Relaxed structures from a DFT study of interstitial O near the interface of amorphous HfO2 on amorphous In3GaZn2O8

They can include metastable forms and reference structures, such as a clean host or a free molecule. Learned potentials proposed many of the starting structures, and made any amorphous part.

A periodic cell (Ga10Hf40In30O161Zn20, charge -1, net moment 1 μB), relaxed in r2SCAN:
261
Lattice="11 0 0 0 11 0 0 0 26.6804" pbc="T T T"
In 1.723 9.257 0.248
O 4.35 5.742 0.309
O 5.06 0.021 0.498
Ga 0.839 4.089 0.732
O 3.472 8.266 0.707
In 9.619 1.841 0.942
O 10.51 5.401 0.896
Zn 5.069 1.886 1.073
O 0.402 7.793 1.113
O 7.007 5.304 1.412
Zn 6.905 7.39 1.397
O 7.41 9.665 1.462
O 8.851 7.349 1.56
In 9.607 9.397 1.781
O 0.588 2.619 1.905
In 4.864 9.517 1.938
O 0.697 10.223 1.882
In 1.881 0.961 1.976
O 1.942 5.062 1.964
In 3.655 6.511 2.085
Zn 7.217 0.424 2.273
In 8.89 5.271 2.324
O 3.571 2.168 2.408
Ga 0.734 6.464 2.394
O 9.229 0.413 2.474
O 6.434 2.283 2.493
Zn 5.937 4.126 2.457
O 9.146 3.204 2.736
O 5.383 7.618 2.73
O 3.127 10.416 2.912
Zn 3.03 3.809 3.286
O 2.118 7.354 3.272
O 4.599 5.033 3.442
O 5.781 10.717 3.526
O 10.511 5.931 3.654
In 1.528 9.261 3.687
Zn 4.238 0.86 3.824
O 10.26 9.095 3.867
Zn 7.766 2.442 3.958
In 10.998 3.377 3.976
O 0.695 1.268 4.248
O 7.895 5.636 4.202
In 9.94 0.128 4.52
In 5.763 6.615 4.625
In 9.243 7.382 4.668
O 1.853 3.971 4.772
O 7.291 8.126 4.831
O 8.004 0.708 4.945
In 6.642 9.966 5.317
O 3.493 1.355 5.474
O 7.036 3.116 5.646
O 9.772 3.62 5.614
O 3.826 6.931 5.649
O 1.851 9.327 5.734
Ga 8.079 4.668 5.825
In 1.537 1.151 6.228
In 2.601 5.282 6.217
O 6.324 5.561 6.305
O 4.743 9.722 6.312
O 10.658 0.043 6.514
O 9.928 7.97 6.529
Ga 3.349 8.485 6.508
Zn 5.5 3.623 6.82
Ga 4.256 0.427 6.895
In 7.604 1.463 6.975
Zn 0.349 9.185 6.989
O 7.442 10.383 7.202
O 5.545 1.599 7.42
O 8.873 5.364 7.356
O 3.838 4.257 7.473
O 1.026 5.51 7.501
In 10.55 3.974 7.666
O 2.724 0.283 7.872
O 0.842 2.26 7.906
Ga 9.178 7.079 7.917
O 9.06 2.338 8.094
Zn 6.348 6.164 8.097
O 2.798 8.1 8.228
In 10.297 0.591 8.56
O 6.41 4.163 8.633
O 7.573 7.59 8.703
O 0.489 9.771 8.865
Zn 1.496 6.689 9.009
In 7.014 9.678 9.088
O 10.434 7.035 9.27
Zn 5.369 1.322 9.448
Zn 2.099 1.991 9.368
In 4.418 4.482 9.51
In 2.637 9.796 9.511
O 4.966 10.374 9.592
O 7.246 1.235 9.706
O 5.258 6.616 9.697
O 9.036 10.05 9.712
In 7.931 3.396 9.789
O 10.002 4.261 9.778
O 3.943 2.466 9.895
Ga 10.502 8.807 10.244
O 2.724 5.582 10.297
O 10.413 1.198 10.516
O 2.286 0.453 10.712
O 1.371 7.987 10.695
Ga 9.805 5.928 10.765
In 6.964 7.055 10.973
In 3.756 7.199 11.096
In 8.505 0.578 11.241
O 1.597 2.965 11.156
O 8.021 5.294 11.168
O 6.67 9.102 11.176
O 5.565 4.265 11.317
O 9.157 7.681 11.298
In 10.574 3.042 11.57
O 3.542 9.161 11.605
Ga 5.157 10.107 11.576
O 8.482 2.703 11.762
Zn 0.754 0.389 11.857
In 3.526 1.849 11.938
O 10.809 9.68 12.044
O 5.424 0.863 12.236
In 2.012 4.751 12.153
O 10.862 5.262 12.169
O 5.35 6.758 12.534
O 3.753 3.766 12.744
In 1.33 8.344 12.788
Zn 8.061 4.224 12.892
O 10.768 1.501 13.144
Ga 5.106 4.958 13.088
In 9.101 8.795 13.075
O 8.088 10.721 13.055
O 2.511 6.578 13.227
O 2.509 0.9 13.55
O 5.21 9.836 13.688
O 6.49 4.086 13.896
O 10.677 7.535 13.876
O 1.108 3.909 13.99
Zn 5.836 7.999 13.993
O 7.701 7.694 14.061
Hf 6.332 0.428 14.225
Zn 3.369 10.332 14.331
O 9.199 4.617 14.421
Hf 10.966 5.616 14.385
Zn 9.726 0.692 14.644
Hf 1.128 2.01 14.684
O 2.22 8.755 14.694
O 4.393 5.35 14.954
O 5.185 1.939 15.107
Hf 3.155 6.936 15.303
O 8.037 0.45 15.411
O 0.426 10.916 15.383
Zn 8.277 6.713 15.558
O 10.374 2.386 15.676
O 4.869 7.999 15.685
Hf 5.765 3.947 15.772
O 1.494 5.91 15.849
O 2.425 2.362 16.212
O 5.819 10.763 16.184
O 9.997 5.973 16.267
O 3.092 10.722 16.286
O 7.454 2.831 16.422
Hf 9.236 3.865 16.418
O 6.938 5.47 16.402
Hf 1.35 9.727 16.642
Hf 4.315 1.208 16.833
O 7.637 7.959 17.043
Hf 5.804 8.943 17.199
Hf 7.771 0.951 17.326
O 2.507 7.82 17.324
O 4.576 3.435 17.357
O 10.796 8.298 17.376
O 0.138 4.11 17.581
Hf 0.643 6.426 17.657
O 9.467 10.699 17.66
Hf 2.029 3.321 17.894
O 8.63 4.66 18.218
O 5.918 1.289 18.308
O 9.232 2.086 18.267
Hf 9.034 8.824 18.324
Hf 7.074 6.028 18.351
O 5.301 7.391 18.431
O 4.479 9.9 18.538
O 7.215 10.041 18.527
O 1.282 10.666 18.468
O 3.343 1.868 18.669
O 2.179 5.185 18.727
O 0.889 2.144 19.117
Hf 10.482 0.569 19.22
O 5.974 4.816 19.343
Hf 3.56 8.141 19.302
Hf 5.214 3.003 19.425
Hf 10.053 3.682 19.421
O 10.674 5.868 19.507
O 8.347 7.201 19.488
O 1.452 7.716 19.74
O 9.999 9.492 19.999
Hf 5.908 10.715 20.041
Hf 2.496 0.658 20.074
O 6.81 2.441 20.493
Hf 1.519 5.779 20.635
O 3.61 6.606 20.647
O 4.511 1.05 20.722
O 9.824 1.943 20.71
O 8.718 4.502 20.735
O 2.723 9.69 20.717
O 5.124 9.075 20.944
O 0.639 0.181 21.002
O 0.486 3.994 21.042
O 4.262 3.701 21.121
Hf 9.292 6.352 21.129
Hf 0.696 9.075 21.182
O 7.357 10.701 21.38
O 2.295 1.923 21.703
O 0.091 6.981 21.89
Hf 7.48 3.482 21.975
Hf 0.317 2.146 22.068
O 8.027 7.623 22.083
Hf 4.393 5.505 22.186
O 6.408 5.21 22.365
O 2.26 5.641 22.531
Hf 4.139 2.157 22.631
Hf 3.908 9.139 22.566
Hf 8.203 9.539 22.649
O 1.956 8.569 22.814
O 10.216 9.407 22.794
O 4.179 0.04 23.104
O 8.854 5.379 23.083
O 6.18 2.367 23.246
O 8.886 2.619 23.271
O 4.792 7.367 23.27
O 4.035 4.066 23.605
O 0.605 0.674 23.721
O 0.43 3.251 23.807
Hf 7.258 6.597 23.788
Hf 1.348 6.873 23.812
O 8.609 10.929 24.246
O 7.264 8.66 24.253
O 3.209 1.851 24.546
Hf 9.724 4.209 24.529
Hf 7.517 1.717 24.669
Hf 10.502 10.255 24.681
O 3.741 9.206 24.849
O 6.128 0.196 24.907
O 10.929 5.912 24.895
O 5.76 5.794 24.984
O 2.798 6.308 25.048
Hf 4.121 0.128 25.243
O 0.578 8.508 25.231
Hf 1.171 1.899 25.261
O 8.051 3.516 25.492
O 8.397 6.286 25.486
Hf 3.864 4.315 25.575
Hf 4.485 7.385 25.569
Hf 7.278 9.902 26.062
O 10.836 0.576 26.194
O 10.603 3.131 26.193
O 9.285 9.16 26.207
O 5.298 3.142 26.327
O 2.173 3.514 26.272
Zn 6.758 4.691 26.292
Hf 10.029 7.121 26.341
O 2.38 0.319 26.494
O 6.037 8.299 26.545
O 7.924 0.969 26.63

A periodic cell (Ga10Hf40In30O161Zn20, charge -1, net moment 1 μB), relaxed in r2SCAN:
261
Lattice="11 0 0 0 11 0 0 0 26.6804" pbc="T T T"
O 4.337 5.713 0.32
In 1.726 9.245 0.277
O 5.06 10.988 0.504
Ga 0.831 4.075 0.739
O 3.476 8.242 0.716
In 9.612 1.827 0.949
O 10.492 5.375 0.89
Zn 5.043 1.863 1.065
O 0.415 7.754 1.116
O 6.975 5.291 1.421
Zn 6.899 7.388 1.42
O 7.414 9.634 1.465
O 8.851 7.327 1.565
In 9.612 9.376 1.798
O 0.55 2.61 1.898
O 0.697 10.183 1.907
O 1.925 5.029 1.997
In 4.842 9.495 1.962
In 1.831 0.944 2.052
In 3.65 6.48 2.101
Zn 7.217 0.397 2.271
In 8.862 5.255 2.315
O 3.538 2.156 2.384
Ga 0.727 6.444 2.413
O 9.226 0.392 2.475
O 6.378 2.246 2.511
Zn 5.915 4.104 2.474
O 9.098 3.187 2.732
O 5.375 7.592 2.747
O 3.12 10.398 2.952
Zn 3.002 3.772 3.319
O 2.117 7.318 3.301
O 4.568 5.002 3.473
O 5.789 10.684 3.527
O 10.5 5.873 3.66
Zn 4.283 0.88 3.776
In 1.545 9.226 3.752
O 10.266 9.062 3.889
Zn 7.729 2.408 3.954
In 10.94 3.413 3.957
O 0.674 1.278 4.206
O 7.86 5.615 4.205
In 9.943 0.107 4.525
In 5.749 6.573 4.652
In 9.228 7.357 4.675
O 1.824 3.845 4.838
O 8 0.684 4.942
O 7.265 8.073 4.896
In 6.642 9.935 5.323
O 3.509 1.408 5.408
O 9.735 3.655 5.626
O 7.002 3.079 5.65
O 3.845 6.892 5.719
Ga 8.034 4.644 5.823
O 1.854 9.186 5.817
In 1.525 1.381 6.161
In 2.585 5.251 6.2
O 6.275 5.476 6.341
O 4.726 9.727 6.323
O 10.698 0.107 6.523
O 9.858 8.006 6.545
Ga 3.388 8.444 6.57
Ga 4.232 0.452 6.81
Zn 5.449 3.572 6.831
In 7.593 1.44 6.955
Zn 0.291 9.227 6.959
O 7.475 10.361 7.201
O 5.534 1.562 7.428
O 8.762 5.381 7.398
O 0.938 5.583 7.378
O 3.778 4.196 7.482
In 10.495 4.029 7.647
O 2.69 0.426 7.794
O 0.802 2.356 7.892
Ga 9.078 7.124 7.911
O 9.03 2.35 8.089
Zn 6.423 6.041 8.14
O 2.937 8.115 8.382
In 10.269 0.594 8.569
O 7.49 7.604 8.749
O 6.34 4.062 8.777
Zn 1.296 6.65 8.94
O 0.508 9.761 8.869
In 7.039 9.731 9.101
Zn 2.08 2.097 9.295
O 10.326 7.049 9.264
Zn 5.343 1.258 9.441
In 2.606 10.012 9.375
In 4.345 4.445 9.528
O 4.86 10.273 9.558
O 7.242 1.12 9.681
O 3.93 2.46 9.848
In 8.001 3.35 9.767
O 10.01 4.286 9.78
O 5.301 6.418 9.751
O 9.069 10.037 9.758
O 2.636 5.602 10.082
Ga 10.506 8.786 10.262
In 3.623 7.408 10.426
O 10.36 1.243 10.515
O 2.24 0.547 10.7
O 1.296 7.816 10.693
Ga 9.747 5.929 10.784
In 6.955 7.105 11.039
O 1.606 3.094 11.105
O 7.952 5.289 11.159
O 6.656 9.174 11.183
In 8.438 0.587 11.318
O 9.133 7.674 11.35
Ga 5.044 9.997 11.548
In 10.598 3.076 11.611
O 3.427 9.084 11.613
O 5.168 0.91 11.73
Zn 0.677 0.376 11.78
O 8.517 2.746 11.77
In 3.35 2.067 11.904
In 2.017 4.94 12.018
O 10.91 9.63 12.025
O 4.02 4.149 12.069
O 10.853 5.278 12.165
O 6.372 1.242 12.459
O 5.318 6.866 12.495
In 1.468 8.346 12.752
Zn 8.062 4.263 12.913
O 10.876 1.526 13.13
In 9.226 8.76 13.138
Ga 4.97 5.206 13.216
O 8.393 10.713 13.201
O 2.307 6.493 13.43
O 2.661 1.059 13.591
O 5.256 10.006 13.573
O 6.389 4.2 13.771
O 1.238 3.915 13.91
O 10.775 7.563 13.926
Zn 5.846 8.112 13.934
O 7.709 7.756 14.08
Hf 6.517 0.428 14.374
O 9.256 4.664 14.394
Hf 0.096 5.644 14.381
Zn 3.423 10.428 14.359
Zn 9.799 0.64 14.605
Hf 1.179 2.06 14.693
O 2.312 8.81 14.685
O 4.345 5.341 14.992
O 5.271 1.935 15.114
Hf 3.142 6.992 15.375
O 0.496 10.943 15.379
O 8.16 0.371 15.546
Zn 8.322 6.722 15.53
O 10.411 2.421 15.645
O 4.913 8.032 15.641
Hf 5.843 3.924 15.733
O 1.547 5.858 15.938
O 2.478 2.416 16.229
O 5.822 10.748 16.216
O 10.053 5.988 16.257
O 3.12 10.772 16.308
O 7.524 2.809 16.353
Hf 9.287 3.901 16.391
O 6.998 5.453 16.366
Hf 1.39 9.758 16.663
Hf 4.364 1.245 16.853
O 7.669 7.941 17.059
Hf 5.837 8.924 17.204
O 4.699 3.433 17.334
O 2.527 7.855 17.311
Hf 7.838 0.96 17.411
O 10.824 8.315 17.388
O 0.146 4.105 17.601
Hf 0.656 6.441 17.688
O 9.52 10.699 17.725
Hf 2.033 3.338 17.917
O 8.652 4.652 18.204
O 5.96 1.292 18.329
O 9.268 2.088 18.304
Hf 7.116 6.021 18.336
Hf 9.064 8.82 18.347
O 5.309 7.377 18.412
O 4.513 9.893 18.545
O 7.248 10.038 18.532
O 1.323 10.678 18.487
O 3.386 1.909 18.682
O 2.205 5.189 18.747
O 0.92 2.143 19.137
Hf 10.524 0.566 19.269
O 6.004 4.838 19.349
Hf 3.604 8.147 19.347
Hf 5.261 3.023 19.44
Hf 10.074 3.686 19.44
O 10.692 5.871 19.516
O 8.366 7.192 19.495
O 1.489 7.717 19.743
O 10.03 9.473 20.027
Hf 5.919 10.696 20.047
Hf 2.534 0.671 20.085
O 6.85 2.457 20.503
O 4.541 1.039 20.731
O 9.855 1.945 20.739
O 8.727 4.506 20.727
Hf 1.542 5.78 20.655
O 3.636 6.598 20.666
O 2.748 9.697 20.732
O 5.129 9.042 20.935
O 0.675 0.176 21.025
O 4.297 3.696 21.131
O 0.506 3.999 21.05
Hf 9.309 6.349 21.149
Hf 0.726 9.07 21.202
O 7.369 10.678 21.383
O 2.323 1.928 21.71
O 0.115 6.978 21.895
Hf 7.512 3.488 22.002
Hf 0.349 2.147 22.098
O 8.044 7.614 22.094
Hf 4.412 5.495 22.209
O 6.423 5.201 22.381
O 2.277 5.636 22.543
Hf 4.166 2.148 22.649
Hf 3.928 9.125 22.589
Hf 8.228 9.53 22.66
O 1.983 8.556 22.825
O 10.241 9.398 22.805
O 4.191 0.029 23.111
O 8.861 5.357 23.081
O 6.202 2.357 23.246
O 8.907 2.609 23.29
O 4.825 7.355 23.279
O 4.046 4.05 23.612
O 0.617 0.669 23.735
O 0.453 3.251 23.82
Hf 7.262 6.588 23.804
Hf 1.358 6.865 23.832
O 7.283 8.652 24.254
O 8.625 10.92 24.251
Hf 9.734 4.195 24.547
O 3.227 1.843 24.558
Hf 7.526 1.699 24.683
Hf 10.515 10.242 24.701
O 3.765 9.185 24.849
O 6.134 0.181 24.913
O 10.935 5.902 24.899
O 5.763 5.774 24.996
O 2.808 6.289 25.048
O 0.592 8.495 25.241
Hf 4.124 0.11 25.258
Hf 1.184 1.877 25.288
O 8.053 3.502 25.501
O 8.407 6.263 25.484
Hf 3.865 4.289 25.584
Hf 4.491 7.363 25.59
Hf 7.281 9.881 26.071
O 10.839 0.555 26.21
O 10.603 3.106 26.185
O 9.291 9.14 26.209
O 5.303 3.114 26.32
O 2.17 3.508 26.281
Zn 6.754 4.667 26.305
Hf 10.034 7.106 26.349
O 2.38 0.299 26.491
O 6.053 8.267 26.536
O 7.922 0.949 26.637

A periodic cell (Ga10Hf40In30O161Zn20, charge -2), relaxed in r2SCAN:
261
Lattice="11 0 0 0 11 0 0 0 26.6804" pbc="T T T"
O 4.357 5.73 0.31
In 1.728 9.256 0.262
O 5.055 0.016 0.516
Ga 0.849 4.08 0.739
O 3.477 8.26 0.718
O 10.524 5.397 0.903
In 9.627 1.832 0.955
Zn 5.07 1.885 1.079
O 0.409 7.789 1.123
O 7.008 5.301 1.424
Zn 6.919 7.39 1.396
O 7.421 9.648 1.469
O 8.865 7.345 1.569
In 9.624 9.389 1.804
O 0.594 2.616 1.915
O 0.717 10.207 1.912
In 1.877 0.953 2.03
O 1.95 5.05 1.974
In 4.866 9.516 1.955
In 3.663 6.498 2.08
Zn 7.228 0.41 2.27
In 8.901 5.271 2.321
O 3.576 2.163 2.419
Ga 0.745 6.458 2.4
O 9.242 0.404 2.494
O 6.438 2.271 2.497
Zn 5.958 4.119 2.489
O 9.15 3.2 2.726
O 5.388 7.615 2.726
O 3.141 10.407 2.952
Zn 3.036 3.804 3.303
O 2.136 7.339 3.277
O 4.601 5.03 3.444
O 5.806 10.709 3.542
O 10.535 5.913 3.666
In 1.556 9.238 3.735
Zn 4.274 0.864 3.829
O 10.286 9.085 3.886
Zn 7.795 2.405 3.952
In 10.993 3.388 3.981
O 0.717 1.271 4.247
O 7.92 5.653 4.181
In 9.969 0.119 4.554
In 5.763 6.647 4.612
In 9.263 7.37 4.699
O 1.857 3.939 4.795
O 7.312 8.141 4.831
O 8.038 0.706 4.978
In 6.678 9.979 5.35
O 3.523 1.367 5.471
O 7.034 3.106 5.601
O 9.761 3.596 5.615
O 3.839 6.915 5.694
Ga 8.075 4.663 5.796
O 1.882 9.221 5.782
In 1.563 1.257 6.239
In 2.59 5.275 6.234
O 6.332 5.56 6.236
O 4.767 9.707 6.331
O 10.731 0.07 6.531
O 9.94 8.042 6.535
Ga 3.392 8.456 6.59
Zn 5.489 3.609 6.734
Ga 4.269 0.418 6.893
In 7.607 1.512 7.022
Zn 0.384 9.22 7.02
O 7.463 10.415 7.231
O 8.914 5.445 7.261
O 5.545 1.592 7.428
O 3.841 4.212 7.435
O 1.022 5.506 7.525
In 10.495 3.982 7.712
O 2.717 0.269 7.828
O 0.865 2.313 7.929
Ga 9.219 7.124 7.918
Zn 6.458 6.143 8.026
O 9.096 2.319 8.115
O 6.521 4.143 8.432
O 2.897 8.088 8.355
In 10.319 0.612 8.58
O 7.611 7.613 8.702
O 0.528 9.775 8.906
Zn 1.483 6.649 9.053
In 7.044 9.715 9.115
O 10.461 7.056 9.269
Zn 2.055 2.076 9.435
In 4.519 4.433 9.442
Zn 5.367 1.335 9.475
In 2.661 9.893 9.507
O 5.338 6.56 9.591
O 4.962 10.39 9.596
O 7.244 1.259 9.743
O 9.067 10.09 9.729
O 9.957 4.296 9.799
O 3.912 2.46 9.877
In 7.751 3.489 9.97
O 2.808 5.538 10.304
Ga 10.536 8.828 10.287
O 10.469 1.234 10.537
O 2.295 0.501 10.741
Ga 9.863 5.971 10.799
In 3.792 7.284 10.792
O 1.365 7.891 10.764
In 6.993 7.051 10.943
O 5.868 4.009 10.999
O 1.62 3.021 11.208
O 6.628 9.069 11.151
In 8.556 0.635 11.252
O 8.118 5.378 11.281
O 9.2 7.744 11.287
In 10.595 3.092 11.585
O 3.534 9.143 11.577
Ga 5.144 10.108 11.594
O 8.518 2.729 11.843
Zn 0.784 0.408 11.917
In 3.543 1.911 11.97
O 10.85 9.694 12.073
O 5.408 0.861 12.247
In 2.08 4.8 12.219
O 10.913 5.293 12.191
O 5.249 6.635 12.386
Ga 5.311 4.726 12.561
In 1.333 8.326 12.841
O 3.78 3.802 12.852
Zn 8.172 4.278 12.97
O 8.048 10.709 13.009
In 9.08 8.808 13.088
O 10.764 1.518 13.173
O 2.237 6.496 13.51
O 2.509 0.916 13.564
O 5.203 9.796 13.666
O 6.494 4.238 13.834
O 10.621 7.589 13.947
Zn 5.746 7.87 13.899
O 1.09 3.908 14.024
O 7.638 7.654 13.986
Hf 6.337 0.386 14.215
Hf 0.055 5.677 14.441
Zn 3.375 10.345 14.36
O 9.26 4.681 14.467
Zn 9.73 0.734 14.683
Hf 1.132 2.034 14.709
O 2.203 8.801 14.746
O 5.208 1.943 15.056
O 4.294 5.342 15.331
O 8.051 0.356 15.401
Hf 3.128 6.905 15.428
O 0.428 10.958 15.421
Zn 8.278 6.708 15.496
O 4.87 8.016 15.64
O 10.366 2.405 15.712
Hf 5.713 3.993 15.682
O 1.473 5.857 15.996
O 2.448 2.416 16.226
O 5.813 10.773 16.185
O 9.988 6.011 16.331
O 3.092 10.771 16.318
O 7.487 2.778 16.377
Hf 9.205 3.891 16.433
O 7.018 5.401 16.38
Hf 1.355 9.749 16.635
Hf 4.351 1.255 16.821
O 7.628 7.938 17.015
Hf 5.795 8.924 17.17
Hf 7.773 0.945 17.308
O 4.724 3.358 17.366
O 2.521 7.831 17.372
O 10.804 8.321 17.396
O 0.085 4.09 17.637
Hf 0.592 6.442 17.722
O 9.465 10.682 17.669
Hf 1.97 3.319 17.915
O 5.936 1.249 18.335
O 9.205 2.042 18.325
O 8.597 4.615 18.266
Hf 7.06 6.002 18.328
Hf 9.012 8.809 18.313
O 5.291 7.369 18.404
O 4.481 9.866 18.549
O 7.208 9.999 18.52
O 1.281 10.657 18.492
O 3.337 1.898 18.68
O 2.165 5.154 18.774
O 0.867 2.116 19.141
Hf 10.464 0.536 19.244
Hf 3.556 8.119 19.292
Hf 5.229 2.994 19.418
O 5.964 4.827 19.375
Hf 10.021 3.643 19.453
O 8.331 7.173 19.475
O 10.651 5.846 19.55
O 1.43 7.688 19.752
O 9.985 9.462 20.009
Hf 5.909 10.689 20.027
Hf 2.496 0.642 20.056
O 6.816 2.441 20.512
O 4.514 1.027 20.72
Hf 1.506 5.754 20.662
O 3.601 6.597 20.661
O 2.725 9.665 20.716
O 9.819 1.908 20.754
O 8.723 4.486 20.785
O 0.645 0.154 21.017
O 5.138 9.056 20.964
O 4.269 3.683 21.131
O 0.485 3.966 21.064
Hf 9.275 6.346 21.136
Hf 0.693 9.056 21.185
O 7.367 10.695 21.368
O 2.302 1.898 21.702
O 0.077 6.965 21.916
Hf 7.462 3.474 21.998
Hf 0.33 2.122 22.078
O 8.014 7.624 22.088
Hf 4.394 5.487 22.18
O 6.405 5.209 22.381
Hf 4.14 2.136 22.626
O 2.26 5.627 22.551
Hf 3.908 9.125 22.561
Hf 8.201 9.54 22.649
O 1.952 8.555 22.819
O 10.211 9.401 22.805
O 4.186 0.023 23.113
O 8.848 5.386 23.116
O 6.172 2.353 23.271
O 8.869 2.616 23.301
O 4.787 7.357 23.287
O 4.034 4.052 23.608
O 0.615 0.656 23.739
O 0.427 3.229 23.819
Hf 7.256 6.598 23.801
Hf 1.344 6.865 23.821
O 7.266 8.662 24.259
O 8.606 10.928 24.259
O 3.209 1.835 24.549
Hf 9.727 4.192 24.537
Hf 7.51 1.717 24.696
Hf 10.499 10.245 24.691
O 6.127 0.186 24.928
O 10.926 5.901 24.906
O 3.732 9.198 24.863
O 5.76 5.782 24.991
O 2.794 6.299 25.063
O 0.579 8.5 25.243
Hf 4.12 0.117 25.252
Hf 1.177 1.883 25.279
O 8.061 3.512 25.526
O 8.387 6.305 25.512
Hf 3.872 4.303 25.573
Hf 4.481 7.377 25.57
Hf 7.284 9.889 26.069
O 10.836 0.563 26.21
O 10.611 3.121 26.205
O 9.291 9.156 26.219
O 5.308 3.125 26.319
O 2.181 3.506 26.276
Zn 6.758 4.692 26.306
Hf 10.034 7.118 26.347
O 2.382 0.315 26.51
O 6.038 8.29 26.547
O 7.925 0.958 26.654
